Relaxed structures from a DFT study of Me-amd adsorbed on Ni/Si-terminated NiSi(111)

They can include metastable forms and reference structures, such as a clean host or a free molecule. Learned potentials proposed many of the starting structures, and made any amorphous part.

A slab (C4H9N2Ni42Si48), relaxed in rev-vdW-DF2 with the first 51 atoms held:
105
Lattice="12.2077 0 0 -3.6401 9.4845 0 0 0 25" pbc="T T F"
Si 10.925 0.632 6
Si 5.643 3.794 6
Si 0.36 6.955 6
Ni 10.224 2.833 6.214
Ni 4.942 5.995 6.214
Ni -0.341 9.156 6.214
Si 5.426 0.475 6.349
Si 0.144 3.637 6.349
Si 7.069 6.798 6.349
Si 1.746 1.488 6.425
Si 8.671 4.65 6.425
Si 3.389 7.811 6.425
Ni 3.874 2.291 6.56
Ni -1.409 5.453 6.56
Ni 5.516 8.614 6.56
Si 8.455 1.331 6.774
Si 3.172 4.492 6.774
Si -2.11 7.654 6.774
Ni 6.365 2.25 7.511
Ni 1.083 5.412 7.511
Ni 8.008 8.573 7.511
Ni -0.119 1.743 7.78
Ni 6.806 4.905 7.78
Ni 1.523 8.066 7.78
Si 9.998 2.662 8.517
Si 4.716 5.824 8.517
Si -0.567 8.985 8.517
Ni 2.372 1.702 8.731
Ni 9.297 4.863 8.731
Ni 4.015 8.025 8.731
Si 6.102 0.357 8.942
Si 4.499 2.505 8.866
Si 0.82 3.518 8.942
Si -0.783 5.667 8.866
Si 7.745 6.68 8.942
Si 6.142 8.828 8.866
Ni 8.229 1.16 9.077
Ni 2.947 4.321 9.077
Ni -2.336 7.483 9.077
Si 0.603 0.2 9.291
Si 7.528 3.361 9.291
Si 2.246 6.522 9.291
Ni 10.721 1.119 10.028
Ni 5.438 4.28 10.028
Ni 0.156 7.441 10.028
Ni 4.236 0.612 10.296
Ni -1.046 3.773 10.296
Ni 5.879 6.934 10.296
Si 2.147 1.531 11.033
Si 9.072 4.692 11.033
Si 3.789 7.854 11.033
Ni 6.719 0.585 11.247
Ni 1.426 3.705 11.239
Ni 8.366 6.876 11.217
Si 8.866 1.345 11.421
Si 3.562 4.493 11.411
Si -1.717 7.663 11.397
Si 5.163 2.386 11.477
Si -0.127 5.527 11.494
Si 6.809 8.681 11.511
Ni -3.273 9.47 11.52
Ni 7.299 3.171 11.593
Ni 2.027 6.328 11.591
Si 1.372 8.547 11.71
Si -0.349 2.213 11.811
Si 6.619 5.39 11.79
Ni 4.512 6.278 12.52
Ni 9.745 3.153 12.561
Ni -0.851 9.418 12.623
Ni 3.276 2.584 12.855
Ni -1.978 5.859 12.928
Ni 4.937 8.923 12.868
Si 1.251 3.415 13.637
Si 8.192 6.637 13.621
Si 6.56 0.272 13.661
Ni 5.68 2.446 13.737
Ni 0.477 5.664 13.715
Si 0.858 0.316 13.766
Ni 1.31 8.082 13.848
Ni 7.371 8.866 13.755
Si 9.449 1.238 14.043
Ni -0.605 1.962 14.036
Si 7.818 3.162 13.962
Si 4.249 4.361 13.993
Ni 6.439 4.999 13.975
Si 2.632 6.227 13.967
Si -0.886 7.568 14.079
Si 4.14 0.78 14.218
Si -1.111 4.144 14.239
Si 5.842 7.207 14.26
N -1.298 8.053 15.833
N 3.471 0.663 15.93
H -1.983 6.088 16.061
H 4.685 2.326 16.304
C -0.99 9.208 16.453
C -2.077 7.052 16.578
H 9.059 7.314 16.604
C 3.827 1.821 16.77
H 3 2.549 16.828
H -1.696 6.926 17.601
H 4.122 1.509 17.781
C -1.606 9.482 17.8
H 1.872 1.071 17.941
H -2.575 8.983 17.895
H -0.957 9.128 18.619

A slab (C4H9N2Ni42Si48), relaxed in rev-vdW-DF2 with the first 51 atoms held:
105
Lattice="12.2077 0 0 -3.6401 9.4845 0 0 0 25" pbc="T T F"
Si 10.925 0.632 6
Si 5.643 3.794 6
Si 0.36 6.955 6
Ni 10.224 2.833 6.214
Ni 4.942 5.995 6.214
Ni -0.341 9.156 6.214
Si 5.426 0.475 6.349
Si 0.144 3.637 6.349
Si 7.069 6.798 6.349
Si 1.746 1.488 6.425
Si 8.671 4.65 6.425
Si 3.389 7.811 6.425
Ni 3.874 2.291 6.56
Ni -1.409 5.453 6.56
Ni 5.516 8.614 6.56
Si 8.455 1.331 6.774
Si 3.172 4.492 6.774
Si -2.11 7.654 6.774
Ni 6.365 2.25 7.511
Ni 1.083 5.412 7.511
Ni 8.008 8.573 7.511
Ni -0.119 1.743 7.78
Ni 6.806 4.905 7.78
Ni 1.523 8.066 7.78
Si 9.998 2.662 8.517
Si 4.716 5.824 8.517
Si -0.567 8.985 8.517
Ni 2.372 1.702 8.731
Ni 9.297 4.863 8.731
Ni 4.015 8.025 8.731
Si 6.102 0.357 8.942
Si 4.499 2.505 8.866
Si 0.82 3.518 8.942
Si -0.783 5.667 8.866
Si 7.745 6.68 8.942
Si 6.142 8.828 8.866
Ni 8.229 1.16 9.077
Ni 2.947 4.321 9.077
Ni -2.336 7.483 9.077
Si 0.603 0.2 9.291
Si 7.528 3.361 9.291
Si 2.246 6.522 9.291
Ni 10.721 1.119 10.028
Ni 5.438 4.28 10.028
Ni 0.156 7.441 10.028
Ni 4.236 0.612 10.296
Ni -1.046 3.773 10.296
Ni 5.879 6.934 10.296
Si 2.147 1.531 11.033
Si 9.072 4.692 11.033
Si 3.789 7.854 11.033
Ni 6.723 0.564 11.22
Ni 1.44 3.737 11.246
Ni 8.369 6.874 11.228
Si 8.845 1.338 11.399
Si 3.583 4.502 11.418
Si -1.7 7.675 11.412
Si 5.194 2.368 11.51
Si -0.106 5.543 11.468
Si 6.816 8.686 11.46
Ni 7.334 3.178 11.594
Ni 2.022 6.332 11.586
Ni -3.245 9.482 11.567
Si -0.278 2.224 11.737
Si 6.581 5.393 11.78
Si 1.339 8.557 11.796
Ni -0.779 9.462 12.549
Ni 9.76 3.084 12.576
Ni 4.457 6.301 12.551
Ni -2.013 5.769 12.816
Ni 3.306 2.613 12.862
Ni 4.948 8.938 12.852
Si 6.582 0.288 13.628
Si 8.17 6.563 13.616
Ni 5.836 2.566 13.731
Si 1.264 3.462 13.657
Ni 0.412 5.659 13.717
Ni 7.402 8.802 13.682
Ni -0.377 1.8 13.884
Si 9.634 1.152 13.995
Si 7.975 3.587 14.017
Si 4.184 4.391 14.048
Ni 6.329 5.105 13.967
Si 2.551 6.375 13.951
Si -1.049 7.535 14.007
Ni 1.142 8.193 13.981
Si -2.676 9.43 13.956
Si 4.269 0.943 14.213
Si -1.176 4.085 14.206
Si 5.811 7.279 14.234
N 9.071 1.705 15.564
C 8.941 3.188 15.712
N 10.25 3.85 15.744
H 5.134 9.258 16.308
H 7.358 0.835 16.506
C 8.466 0.806 16.535
H 7.063 3.182 16.803
H -0.222 4.278 16.838
C 8.075 3.598 16.898
H 7.986 4.694 16.908
C -1.23 3.873 17.01
H 11.084 2.858 17.435
H 8.797 1.038 17.559
H -1.727 4.519 17.752
H 8.496 3.273 17.863

A slab (C4H9N2Ni42Si48), relaxed in rev-vdW-DF2 with the first 51 atoms held:
105
Lattice="12.2077 0 0 -3.6401 9.4845 0 0 0 25" pbc="T T F"
Si 10.925 0.632 6
Si 5.643 3.794 6
Si 0.36 6.955 6
Ni 10.224 2.833 6.214
Ni 4.942 5.995 6.214
Ni -0.341 9.156 6.214
Si 5.426 0.475 6.349
Si 0.144 3.637 6.349
Si 7.069 6.798 6.349
Si 1.746 1.488 6.425
Si 8.671 4.65 6.425
Si 3.389 7.811 6.425
Ni 3.874 2.291 6.56
Ni -1.409 5.453 6.56
Ni 5.516 8.614 6.56
Si 8.455 1.331 6.774
Si 3.172 4.492 6.774
Si -2.11 7.654 6.774
Ni 6.365 2.25 7.511
Ni 1.083 5.412 7.511
Ni 8.008 8.573 7.511
Ni -0.119 1.743 7.78
Ni 6.806 4.905 7.78
Ni 1.523 8.066 7.78
Si 9.998 2.662 8.517
Si 4.716 5.824 8.517
Si -0.567 8.985 8.517
Ni 2.372 1.702 8.731
Ni 9.297 4.863 8.731
Ni 4.015 8.025 8.731
Si 6.102 0.357 8.942
Si 4.499 2.505 8.866
Si 0.82 3.518 8.942
Si -0.783 5.667 8.866
Si 7.745 6.68 8.942
Si 6.142 8.828 8.866
Ni 8.229 1.16 9.077
Ni 2.947 4.321 9.077
Ni -2.336 7.483 9.077
Si 0.603 0.2 9.291
Si 7.528 3.361 9.291
Si 2.246 6.522 9.291
Ni 10.721 1.119 10.028
Ni 5.438 4.28 10.028
Ni 0.156 7.441 10.028
Ni 4.236 0.612 10.296
Ni -1.046 3.773 10.296
Ni 5.879 6.934 10.296
Si 2.147 1.531 11.033
Si 9.072 4.692 11.033
Si 3.789 7.854 11.033
Ni 6.726 0.554 11.218
Ni 1.444 3.723 11.222
Ni 8.341 6.877 11.259
Si 8.865 1.356 11.399
Si 3.578 4.53 11.4
Si -1.714 7.665 11.415
Si 5.162 2.367 11.461
Ni 7.305 3.143 11.533
Si -0.118 5.53 11.502
Si 6.807 8.706 11.457
Ni 0.38 0.011 11.578
Ni 2.024 6.337 11.586
Si -0.313 2.233 11.796
Si 1.314 8.55 11.8
Si 6.59 5.361 11.869
Ni 9.776 3.155 12.528
Ni -0.804 9.465 12.547
Ni 4.462 6.315 12.619
Ni 3.276 2.606 12.837
Ni 4.915 8.978 12.829
Ni -2.02 5.786 12.871
Si 6.531 0.302 13.599
Si 1.266 3.483 13.621
Si 8.172 6.678 13.641
Ni 5.725 2.537 13.671
Ni 0.421 5.708 13.73
Ni 7.36 8.894 13.679
Si 7.854 3.276 13.847
Si 0.933 0.068 13.945
Si 4.182 4.389 13.947
Si 9.506 1.283 13.99
Ni -0.493 1.891 13.993
Si 2.543 6.411 13.967
Si -1.087 7.579 14.034
Ni 1.117 8.216 13.999
Ni 6.386 5.142 14.163
Si 5.76 7.374 14.245
Si 4.184 0.936 14.259
Si -1.099 4.087 14.266
H 4.442 9.251 15.892
N 5.392 7.395 16.013
N 6.139 5.216 16.143
H 6.399 3.147 16.277
C 4.826 8.576 16.667
C 5.72 6.3 16.756
C 6.432 4.024 16.936
H 3.98 8.303 17.315
H 5.581 9.128 17.252
H 7.444 4.074 17.376
H 5.697 3.864 17.74
C 5.591 6.382 18.254
H 4.572 6.103 18.571
H 5.782 7.399 18.612
H 6.295 5.706 18.748

A slab (C4H9N2Ni42Si48), relaxed in rev-vdW-DF2 with the first 51 atoms held:
105
Lattice="12.2077 0 0 -3.6401 9.4845 0 0 0 25" pbc="T T F"
Si 10.925 0.632 6
Si 5.643 3.794 6
Si 0.36 6.955 6
Ni 10.224 2.833 6.214
Ni 4.942 5.995 6.214
Ni -0.341 9.156 6.214
Si 5.426 0.475 6.349
Si 0.144 3.637 6.349
Si 7.069 6.798 6.349
Si 1.746 1.488 6.425
Si 8.671 4.65 6.425
Si 3.389 7.811 6.425
Ni 3.874 2.291 6.56
Ni -1.409 5.453 6.56
Ni 5.516 8.614 6.56
Si 8.455 1.331 6.774
Si 3.172 4.492 6.774
Si -2.11 7.654 6.774
Ni 6.365 2.25 7.511
Ni 1.083 5.412 7.511
Ni 8.008 8.573 7.511
Ni -0.119 1.743 7.78
Ni 6.806 4.905 7.78
Ni 1.523 8.066 7.78
Si 9.998 2.662 8.517
Si 4.716 5.824 8.517
Si -0.567 8.985 8.517
Ni 2.372 1.702 8.731
Ni 9.297 4.863 8.731
Ni 4.015 8.025 8.731
Si 6.102 0.357 8.942
Si 4.499 2.505 8.866
Si 0.82 3.518 8.942
Si -0.783 5.667 8.866
Si 7.745 6.68 8.942
Si 6.142 8.828 8.866
Ni 8.229 1.16 9.077
Ni 2.947 4.321 9.077
Ni -2.336 7.483 9.077
Si 0.603 0.2 9.291
Si 7.528 3.361 9.291
Si 2.246 6.522 9.291
Ni 10.721 1.119 10.028
Ni 5.438 4.28 10.028
Ni 0.156 7.441 10.028
Ni 4.236 0.612 10.296
Ni -1.046 3.773 10.296
Ni 5.879 6.934 10.296
Si 2.147 1.531 11.033
Si 9.072 4.692 11.033
Si 3.789 7.854 11.033
Ni 6.709 0.544 11.239
Ni 1.441 3.715 11.217
Ni 8.361 6.908 11.247
Si 8.845 1.331 11.411
Si 3.565 4.502 11.397
Si -1.7 7.668 11.421
Si 5.155 2.366 11.495
Si -0.116 5.519 11.511
Ni 2.009 6.308 11.52
Si 6.805 8.709 11.477
Ni 0.374 0.01 11.593
Ni 7.309 3.167 11.59
Si 6.654 5.386 11.711
Si -0.306 2.229 11.79
Si 1.293 8.537 11.812
Ni 9.794 3.117 12.52
Ni 4.431 6.256 12.622
Ni -0.821 9.476 12.562
Ni 3.304 2.698 12.928
Ni -1.989 5.762 12.868
Ni 4.917 8.908 12.855
Si 6.533 0.255 13.637
Si 1.265 3.477 13.621
Ni 5.758 2.504 13.716
Si 8.201 6.596 13.661
Ni 7.321 8.769 13.738
Ni 6.59 4.922 13.85
Ni 0.444 5.705 13.755
Si 2.498 6.641 13.764
Si 0.891 0.001 13.963
Si 9.53 1.2 13.993
Ni -0.487 1.839 13.976
Si 7.913 3.068 13.967
Si -1.118 7.561 14.044
Ni 1.036 8.287 14.037
Si 4.396 4.407 14.079
Si 4.17 0.985 14.239
Si 5.779 7.104 14.219
Si -1.084 4.046 14.26
N 3.976 4.895 15.831
N 5.1 6.993 15.928
H 3.307 2.928 16.074
H 6.313 8.655 16.307
C 4.275 6.056 16.447
C 3.195 3.897 16.577
H 2.12 4.149 16.581
C 5.447 8.156 16.765
H 4.623 8.888 16.803
H 3.56 3.788 17.607
C 3.638 6.338 17.783
H 5.727 7.851 17.782
H 2.661 5.851 17.858
H 3.487 7.413 17.922
H 4.265 5.973 18.614

A slab (C4H9N2Ni42Si48), relaxed in rev-vdW-DF2 with the first 51 atoms held:
105
Lattice="12.2077 0 0 -3.6401 9.4845 0 0 0 25" pbc="T T F"
Si 10.925 0.632 6
Si 5.643 3.794 6
Si 0.36 6.955 6
Ni 10.224 2.833 6.214
Ni 4.942 5.995 6.214
Ni -0.341 9.156 6.214
Si 5.426 0.475 6.349
Si 0.144 3.637 6.349
Si 7.069 6.798 6.349
Si 1.746 1.488 6.425
Si 8.671 4.65 6.425
Si 3.389 7.811 6.425
Ni 3.874 2.291 6.56
Ni -1.409 5.453 6.56
Ni 5.516 8.614 6.56
Si 8.455 1.331 6.774
Si 3.172 4.492 6.774
Si -2.11 7.654 6.774
Ni 6.365 2.25 7.511
Ni 1.083 5.412 7.511
Ni 8.008 8.573 7.511
Ni -0.119 1.743 7.78
Ni 6.806 4.905 7.78
Ni 1.523 8.066 7.78
Si 9.998 2.662 8.517
Si 4.716 5.824 8.517
Si -0.567 8.985 8.517
Ni 2.372 1.702 8.731
Ni 9.297 4.863 8.731
Ni 4.015 8.025 8.731
Si 6.102 0.357 8.942
Si 4.499 2.505 8.866
Si 0.82 3.518 8.942
Si -0.783 5.667 8.866
Si 7.745 6.68 8.942
Si 6.142 8.828 8.866
Ni 8.229 1.16 9.077
Ni 2.947 4.321 9.077
Ni -2.336 7.483 9.077
Si 0.603 0.2 9.291
Si 7.528 3.361 9.291
Si 2.246 6.522 9.291
Ni 10.721 1.119 10.028
Ni 5.438 4.28 10.028
Ni 0.156 7.441 10.028
Ni 4.236 0.612 10.296
Ni -1.046 3.773 10.296
Ni 5.879 6.934 10.296
Si 2.147 1.531 11.033
Si 9.072 4.692 11.033
Si 3.789 7.854 11.033
Ni 1.442 3.715 11.219
Ni 8.369 6.884 11.221
Ni 6.698 0.554 11.261
Si 8.851 1.342 11.415
Si 3.581 4.518 11.396
Si -1.706 7.691 11.399
Si 5.164 2.383 11.457
Si -0.119 5.528 11.463
Ni 2.022 6.305 11.533
Si 6.807 8.692 11.501
Ni 0.382 0.013 11.585
Ni 7.304 3.172 11.58
Si -0.328 2.227 11.802
Si 6.612 5.394 11.795
Si 1.308 8.523 11.87
Ni 9.761 3.141 12.548
Ni 4.494 6.317 12.526
Ni -0.818 9.476 12.615
Ni 3.272 2.655 12.826
Ni -2.006 5.765 12.837
Ni 4.906 8.947 12.87
Si 6.53 0.353 13.646
Si 1.253 3.462 13.606
Si 8.191 6.642 13.621
Ni 5.715 2.566 13.683
Ni 0.442 5.698 13.674
Ni 7.348 8.867 13.729
Si 2.569 6.439 13.844
Si 7.856 3.225 13.947
Si -1.099 7.549 13.939
Si 0.902 0.086 13.963
Si 9.48 1.254 14.034
Ni -0.524 1.89 14.001
Si 4.226 4.445 13.982
Ni 6.433 5.05 13.991
Ni 1.105 8.309 14.165
Si 4.108 1.055 14.25
Si -1.097 4.095 14.26
Si 5.827 7.247 14.264
N 3.653 1.053 15.999
H 3.183 3.09 15.978
N 0.818 8.38 16.142
H 1.925 6.633 16.445
C 3.08 2.23 16.651
C 0.231 9.403 16.722
H 2.003 2.098 16.854
C 1.118 7.191 16.935
H 0.246 6.514 16.997
H 3.608 2.472 17.585
H 1.455 7.445 17.951
C -0.23 9.37 18.156
H 2.485 0.46 18.276
H -0.42 8.344 18.486
H 4.167 0.328 18.825
